Relaxed structures: Pnma Cs2S(001) on Fd-3m Si(111)

3 cells of Cs2S(001) on 11 of Si(111), with [1-10] along [2-31]; the film is strained by +4.4% and −1.0% in the plane and −1.3% along its normal. The learned potential PET-MAD placed the film on the substrate, for up to three pairs of terminations. DFT then relaxed up to 6 Å on each side of the interface, with the rest of the substrate held and the rest of the film rigid, and the same atoms of each slab alone.

The interface (48 Cs, 11 H, 24 S and 176 Si atoms), relaxed in r2SCAN+rVV10:
259
Lattice="-1.9202 9.9774 0 -13.441 -3.3258 0 0 0 60.48" pbc="T T F"
H -13.43 -3.32 7.451
H -11.509 0.006 7.451
H -7.669 0.006 7.451
H -3.829 0.006 7.451
H -13.43 3.332 7.451
H -9.589 3.332 7.451
H -5.749 3.332 7.451
H -1.909 3.332 7.451
H -11.509 6.657 7.451
H -7.669 6.657 7.451
H -3.829 6.657 7.451
Si -13.432 -3.322 8.945
Si -11.512 0.004 8.945
Si -7.672 0.004 8.945
Si -3.832 0.004 8.945
Si -13.432 3.33 8.945
Si -9.592 3.33 8.945
Si -5.752 3.33 8.945
Si -1.911 3.33 8.945
Si -11.512 6.656 8.945
Si -7.672 6.656 8.945
Si -3.832 6.656 8.945
Si -11.513 -2.215 9.701
Si -13.433 1.111 9.701
Si -9.593 1.111 9.701
Si -5.753 1.111 9.701
Si -1.913 1.111 9.701
Si -11.513 4.437 9.701
Si -7.673 4.437 9.701
Si -3.833 4.437 9.701
Si -9.593 7.763 9.701
Si -5.753 7.763 9.701
Si -1.913 7.763 9.701
Si -11.512 -2.214 12.05
Si -13.432 1.112 12.05
Si -9.591 1.112 12.05
Si -5.751 1.112 12.05
Si -1.911 1.112 12.05
Si -11.512 4.438 12.05
Si -7.671 4.438 12.05
Si -3.831 4.438 12.05
Si -9.591 7.764 12.05
Si -5.751 7.764 12.05
Si -1.911 7.764 12.05
Si -13.431 -1.106 12.829
Si -9.591 -1.106 12.829
Si -5.751 -1.106 12.829
Si -11.511 2.22 12.829
Si -7.671 2.22 12.829
Si -3.831 2.22 12.829
Si -13.431 5.546 12.829
Si -9.591 5.546 12.829
Si -5.751 5.546 12.829
Si -1.911 5.546 12.829
Si -3.831 8.872 12.829
Si -13.441 -1.109 15.176
Si -9.601 -1.109 15.176
Si -5.76 -1.109 15.176
Si -11.521 2.217 15.176
Si -7.681 2.217 15.176
Si -3.84 2.217 15.176
Si -13.441 5.543 15.176
Si -9.601 5.543 15.176
Si -5.76 5.543 15.176
Si -1.92 5.543 15.176
Si -3.84 8.869 15.176
Si -11.521 0 15.96
Si -7.681 0 15.96
Si -3.84 0 15.96
Si 0 0 15.96
Si -13.441 3.326 15.96
Si -9.601 3.326 15.96
Si -5.76 3.326 15.96
Si -1.92 3.326 15.96
Si -11.521 6.652 15.96
Si -7.681 6.652 15.96
Si -3.84 6.652 15.96
Si -11.521 0 18.312
Si -7.681 0 18.312
Si -3.84 0 18.312
Si 0 0 18.312
Si -13.441 3.326 18.312
Si -9.601 3.326 18.312
Si -5.76 3.326 18.312
Si -1.92 3.326 18.312
Si -11.521 6.652 18.312
Si -7.681 6.652 18.312
Si -3.84 6.652 18.312
Si -11.521 -2.217 19.096
Si -13.441 1.109 19.096
Si -9.601 1.109 19.096
Si -5.76 1.109 19.096
Si -1.92 1.109 19.096
Si -11.521 4.434 19.096
Si -7.681 4.434 19.096
Si -3.84 4.434 19.096
Si -9.601 7.76 19.096
Si -5.76 7.76 19.096
Si -1.92 7.76 19.096
Si -11.521 -2.217 21.447
Si -13.441 1.109 21.447
Si -9.601 1.109 21.447
Si -5.76 1.109 21.447
Si -1.92 1.109 21.447
Si -11.521 4.434 21.447
Si -7.681 4.434 21.447
Si -3.84 4.434 21.447
Si -9.601 7.76 21.447
Si -5.76 7.76 21.447
Si -1.92 7.76 21.447
Si -13.441 -1.109 22.231
Si -9.601 -1.109 22.231
Si -5.76 -1.109 22.231
Si -11.521 2.217 22.231
Si -7.681 2.217 22.231
Si -3.84 2.217 22.231
Si -13.441 5.543 22.231
Si -9.601 5.543 22.231
Si -5.76 5.543 22.231
Si -1.92 5.543 22.231
Si -3.84 8.869 22.231
Si -13.441 -1.109 24.583
Si -9.601 -1.109 24.583
Si -5.76 -1.109 24.583
Si -11.521 2.217 24.583
Si -7.681 2.217 24.583
Si -3.84 2.217 24.583
Si -13.441 5.543 24.583
Si -9.601 5.543 24.583
Si -5.76 5.543 24.583
Si -1.92 5.543 24.583
Si -3.84 8.869 24.583
Si -11.521 0 25.367
Si -7.681 0 25.367
Si -3.84 0 25.367
Si 0 0 25.367
Si -13.441 3.326 25.367
Si -9.601 3.326 25.367
Si -5.76 3.326 25.367
Si -1.92 3.326 25.367
Si -11.521 6.652 25.367
Si -7.681 6.652 25.367
Si -3.84 6.652 25.367
Si -11.516 -0.043 27.727
Si -7.683 0 27.713
Si -3.855 0.019 27.743
Si -13.422 3.329 27.718
Si -9.601 3.348 27.719
Si -1.929 3.321 27.72
Si -5.778 3.353 27.73
Si -7.688 6.624 27.72
Si -3.82 6.634 27.716
Si -15.348 6.651 27.721
Si -11.527 6.667 27.734
Si -5.754 7.751 28.436
Si -13.425 1.101 28.457
Si -9.608 1.121 28.452
Si -5.796 1.14 28.515
Si -1.912 1.103 28.518
Si -11.517 4.449 28.532
Si -3.843 4.417 28.525
Si -9.579 7.77 28.508
Si -1.909 7.76 28.481
Si -11.525 -2.251 28.592
Si -7.696 4.427 28.576
Si -13.529 1.03 30.815
Si -9.584 1.078 30.811
Si -5.751 7.654 30.812
Si -5.878 1.193 30.924
Si -1.828 1.232 30.925
Si -11.565 2.258 30.886
Si -7.712 4.533 30.944
Si -3.841 4.514 30.894
Si -11.466 4.566 30.933
Si -9.702 7.681 30.903
Si -1.872 7.689 30.85
Si -11.547 -2.215 30.971
Si -5.803 -1.128 30.976
Si -3.825 8.92 31.106
Si -3.865 2.243 31.408
Si -9.611 -1.081 31.685
Si -1.893 5.523 31.748
Si -7.844 2.328 31.809
Si -13.47 5.498 31.803
Si -5.752 5.527 31.823
Si -13.381 -1.075 31.925
Si -9.586 5.575 31.971
S -8.211 2.326 33.939
S -13.565 5.103 33.932
Cs -12.07 1.711 34.045
Cs -6.639 -0.724 34.205
Cs -3.675 7.382 34.252
Cs -2.353 3.323 34.627
Cs -10.53 -1.855 34.887
Cs -7.209 5.656 34.995
S -3.483 0.191 35.205
Cs -10.726 4.647 36.046
Cs -0.414 0.288 36.368
Cs -5.652 2.313 36.435
S -12.673 0.102 36.874
S -4.305 5.353 36.936
S -9.662 7.603 36.957
Cs -9.245 0.853 37.543
Cs -14.446 3.05 37.475
Cs -6.059 8.492 37.855
Cs -2.539 2.523 39.044
Cs -7.659 4.74 39.044
Cs -12.78 6.957 39.044
S -5.948 1.568 39.747
S -11.069 3.785 39.747
S -2.748 9.328 39.747
Cs -7.252 -1.598 40.103
Cs -12.373 0.619 40.103
Cs -4.052 6.162 40.103
Cs -3.742 -0.386 41.599
Cs -8.863 1.831 41.599
Cs -13.983 4.048 41.599
S -10.164 -1.337 41.953
S -1.844 4.206 41.953
S -6.964 6.424 41.953
Cs -13.579 -2.29 42.657
Cs -5.259 3.253 42.657
Cs -10.379 5.47 42.657
Cs -6.858 -0.627 44.183
Cs -11.979 1.591 44.183
Cs -3.658 7.134 44.183
S -3.444 0.324 44.885
S -8.564 2.541 44.885
S -13.684 4.758 44.885
Cs -10.464 -2.048 45.239
Cs -2.143 3.495 45.239
Cs -7.263 5.712 45.239
Cs -0.531 0.066 46.736
Cs -5.652 2.283 46.736
Cs -10.772 4.5 46.736
S -12.671 -0.092 47.092
S -4.35 5.451 47.092
S -9.471 7.668 47.092
Cs -9.257 0.861 47.795
Cs -14.378 3.078 47.795
Cs -6.057 8.621 47.795
Cs -2.553 2.485 49.267
Cs -7.673 4.702 49.267
Cs -12.793 6.919 49.267
S -5.94 1.654 50.158
S -11.061 3.872 50.158
S -2.74 9.415 50.158
Cs -7.212 -1.501 50.3
Cs -12.332 0.717 50.3
Cs -4.011 6.26 50.3
S -10.155 -1.306 52.015
S -1.835 4.237 52.015
S -6.955 6.454 52.015
Cs -3.752 -0.396 52.112
Cs -8.873 1.821 52.112
Cs -13.993 4.038 52.112
Cs -13.372 -1.765 52.954
Cs -5.051 3.778 52.954
Cs -10.172 5.995 52.954

The strained slab of Pnma Cs2S(001) alone (48 Cs and 24 S atoms), relaxed in r2SCAN+rVV10:
72
Lattice="-1.9202 9.9774 0 -13.441 -3.3258 0 0 0 33.6" pbc="T T F"
Cs -6.661 -0.098 7.329
Cs -11.768 2.111 7.328
Cs -3.456 7.644 7.326
Cs -10.476 -2.049 8.174
S -3.432 0.353 8.203
S -8.545 2.598 8.209
Cs -2.151 3.494 8.177
S -13.672 4.79 8.201
Cs -7.265 5.737 8.175
Cs -0.486 0.175 9.912
Cs -5.602 2.399 9.915
Cs -10.728 4.624 9.914
S -12.649 0.002 10.061
S -4.326 5.548 10.066
S -9.454 7.774 10.063
Cs -9.267 0.85 10.962
Cs -14.383 3.055 10.963
Cs -6.068 8.602 10.966
Cs -2.537 2.543 12.428
Cs -7.658 4.76 12.428
Cs -12.778 6.977 12.428
S -5.947 1.588 13.132
S -11.067 3.805 13.132
S -2.747 9.348 13.132
Cs -7.251 -1.578 13.488
Cs -12.371 0.639 13.488
Cs -4.051 6.182 13.488
Cs -3.741 -0.366 14.984
Cs -8.861 1.851 14.984
Cs -13.982 4.068 14.984
S -10.163 -1.317 15.338
S -1.842 4.226 15.338
S -6.963 6.444 15.338
Cs -13.578 -2.27 16.041
Cs -5.257 3.273 16.041
Cs -10.378 5.49 16.041
Cs -6.857 -0.607 17.567
Cs -11.977 1.611 17.567
Cs -3.657 7.154 17.567
S -3.442 0.344 18.27
S -8.563 2.561 18.27
S -13.683 4.778 18.27
Cs -10.462 -2.028 18.623
Cs -2.142 3.515 18.623
Cs -7.262 5.732 18.623
Cs -0.53 0.086 20.121
Cs -5.65 2.303 20.121
Cs -10.771 4.52 20.121
S -12.669 -0.072 20.477
S -4.349 5.471 20.477
S -9.469 7.688 20.477
Cs -9.256 0.881 21.179
Cs -14.376 3.098 21.179
Cs -6.056 8.641 21.179
Cs -2.551 2.505 22.651
Cs -7.672 4.722 22.651
Cs -12.792 6.939 22.651
S -5.939 1.674 23.543
S -11.059 3.892 23.543
S -2.739 9.435 23.543
Cs -7.21 -1.481 23.684
Cs -12.331 0.737 23.684
Cs -4.01 6.28 23.684
S -10.154 -1.286 25.4
S -1.833 4.257 25.4
S -6.954 6.474 25.4
Cs -3.751 -0.376 25.496
Cs -8.871 1.841 25.496
Cs -13.992 4.058 25.496
Cs -13.37 -1.745 26.338
Cs -5.05 3.798 26.338
Cs -10.17 6.015 26.338
